Relaxed surfaces of HgCd2Se2S (Cmc21)

Miller indices refer to the conventional cell with roughly a = 13.0 Å, b = 7.5 Å, c = 7.1 Å. A slab's termination, or an adsorbate's site, needn't be the most stable one. Unless it was free, the lattice is the bulk crystal's, which may come from another functional.

A (110) slab with N added as an adsorbate (8 Cd, 4 Hg, 1 N, 4 S and 8 Se atoms, net moment 1 μB), relaxed in RPBE with the first 16 atoms held:
25
Lattice="7.1796 0 0 0 7.6108 0 0 0 25.4531" pbc="T T F"
Se 4.602 7.167 5.81
S 0.942 4.337 5.923
Hg 3.294 4.995 6.353
Cd 7.035 6.519 6.513
Cd 0.153 3.17 8.093
Se 4.605 3.254 8.123
Se 1.047 0.605 8.211
Cd 3.806 0.661 8.159
S 4.611 7.004 10.329
Se 1.046 4.419 10.365
Cd 3.786 4.511 10.384
Hg 0.093 6.992 10.513
Hg 3.683 0.619 12.44
S 1.021 0.607 12.624
Cd 0.196 3.099 12.569
Se 4.636 3.191 12.588
Cd 3.525 4.607 14.619
Cd 0.246 6.824 14.729
Se 4.655 7.057 14.746
Se 0.928 4.247 14.868
Cd 3.299 1.061 16.393
S 4.024 3.417 17.118
Se 1.066 7.579 17.252
Hg 6.885 2.055 17.456
N 5.565 3.665 17.637

A (110) slab with N added as an adsorbate (8 Cd, 4 Hg, 1 N, 4 S and 8 Se atoms, net moment 1 μB), relaxed in RPBE with the first 16 atoms held:
25
Lattice="7.1796 0 0 0 7.6108 0 0 0 25.4531" pbc="T T F"
Se 4.602 7.167 5.81
S 0.942 4.337 5.923
Hg 3.294 4.995 6.353
Cd 7.035 6.519 6.513
Cd 0.153 3.17 8.093
Se 4.605 3.254 8.123
Se 1.047 0.605 8.211
Cd 3.806 0.661 8.159
S 4.611 7.004 10.329
Se 1.046 4.419 10.365
Cd 3.786 4.511 10.384
Hg 0.093 6.992 10.513
Hg 3.683 0.619 12.44
S 1.021 0.607 12.624
Cd 0.196 3.099 12.569
Se 4.636 3.191 12.588
Cd 3.519 4.543 14.699
Cd 0.281 6.821 14.721
Se 4.695 7 14.72
Se 0.906 4.241 14.886
Cd 3.429 1.137 16.269
N 4.124 3.207 16.53
Se 1.281 7.609 17.223
Hg 7.026 2.066 17.579
S 5.224 3.745 17.565

A (110) slab with N added as an adsorbate (8 Cd, 4 Hg, 1 N, 4 S and 8 Se atoms, net moment 1 μB), relaxed in RPBE with the first 16 atoms held:
25
Lattice="7.1796 0 0 0 7.6108 0 0 0 25.4531" pbc="T T F"
Se 4.602 7.167 5.81
S 0.942 4.337 5.923
Hg 3.294 4.995 6.353
Cd 7.035 6.519 6.513
Cd 0.153 3.17 8.093
Se 4.605 3.254 8.123
Se 1.047 0.605 8.211
Cd 3.806 0.661 8.159
S 4.611 7.004 10.329
Se 1.046 4.419 10.365
Cd 3.786 4.511 10.384
Hg 0.093 6.992 10.513
Hg 3.683 0.619 12.44
S 1.021 0.607 12.624
Cd 0.196 3.099 12.569
Se 4.636 3.191 12.588
Cd 3.556 4.594 14.679
Cd 0.317 6.72 14.666
Se 4.728 7.064 14.689
Se 0.963 4.155 14.903
Cd 3.415 1.01 16.442
S 4.728 4.171 17.044
N 4.825 2.536 17.175
Se 1.272 7.435 17.254
Hg 6.693 1.581 17.4

A (110) slab with N added as an adsorbate (8 Cd, 4 Hg, 1 N, 4 S and 8 Se atoms, net moment 1 μB), relaxed in RPBE with the first 16 atoms held:
25
Lattice="7.1796 0 0 0 7.6108 0 0 0 25.4531" pbc="T T F"
Se 4.602 7.167 5.81
S 0.942 4.337 5.923
Hg 3.294 4.995 6.353
Cd 7.035 6.519 6.513
Cd 0.153 3.17 8.093
Se 4.605 3.254 8.123
Se 1.047 0.605 8.211
Cd 3.806 0.661 8.159
S 4.611 7.004 10.329
Se 1.046 4.419 10.365
Cd 3.786 4.511 10.384
Hg 0.093 6.992 10.513
Hg 3.683 0.619 12.44
S 1.021 0.607 12.624
Cd 0.196 3.099 12.569
Se 4.636 3.191 12.588
N 0.141 4.463 14.545
Cd 0.261 6.78 14.636
Se 4.69 6.917 14.692
Cd 4.996 4.231 15.084
Se 1.334 3.835 15.775
Cd 3.473 0.811 16.537
Hg 6.982 1.885 17.104
S 4.696 2.889 17.242
Se 1.19 7.309 17.173

A (110) slab with N added as an adsorbate (8 Cd, 4 Hg, 1 N, 4 S and 8 Se atoms, net moment 1 μB), relaxed in RPBE with the first 16 atoms held:
25
Lattice="7.1796 0 0 0 7.6108 0 0 0 25.4531" pbc="T T F"
Se 4.602 7.167 5.81
S 0.942 4.337 5.923
Hg 3.294 4.995 6.353
Cd 7.035 6.519 6.513
Cd 0.153 3.17 8.093
Se 4.605 3.254 8.123
Se 1.047 0.605 8.211
Cd 3.806 0.661 8.159
S 4.611 7.004 10.329
Se 1.046 4.419 10.365
Cd 3.786 4.511 10.384
Hg 0.093 6.992 10.513
Hg 3.683 0.619 12.44
S 1.021 0.607 12.624
Cd 0.196 3.099 12.569
Se 4.636 3.191 12.588
Cd 0.138 6.773 14.623
Se 1.119 4.289 14.781
Cd 3.799 4.558 14.824
Se 4.604 7.159 14.805
Cd 3.539 1.369 16.5
Hg 6.951 2.498 16.904
N 1.437 1.198 17.103
S 4.755 3.477 17.062
Se 0.978 7.033 17.266

A (110) slab (8 Cd, 4 Hg, 4 S and 8 Se atoms), relaxed in RPBE with the first 16 atoms held:
24
Lattice="7.1796 0 0 0 7.6108 0 0 0 25.4531" pbc="T T F"
Se 4.602 7.167 5.81
S 0.942 4.337 5.923
Hg 3.294 4.995 6.353
Cd 7.035 6.519 6.513
Cd 0.153 3.17 8.093
Se 4.605 3.254 8.123
Se 1.047 0.605 8.211
Cd 3.806 0.661 8.159
S 4.611 7.004 10.329
Se 1.046 4.419 10.365
Cd 3.786 4.511 10.384
Hg 0.093 6.992 10.513
Hg 3.683 0.619 12.44
S 1.021 0.607 12.624
Cd 0.196 3.099 12.569
Se 4.636 3.191 12.588
Se 4.637 7.004 14.74
Se 1.015 4.359 14.828
Cd 0.217 6.952 14.797
Cd 3.741 4.439 14.864
Cd 3.449 1.092 16.436
Hg 6.884 2.62 16.6
S 4.529 3.275 17.033
Se 1.014 0.449 17.142
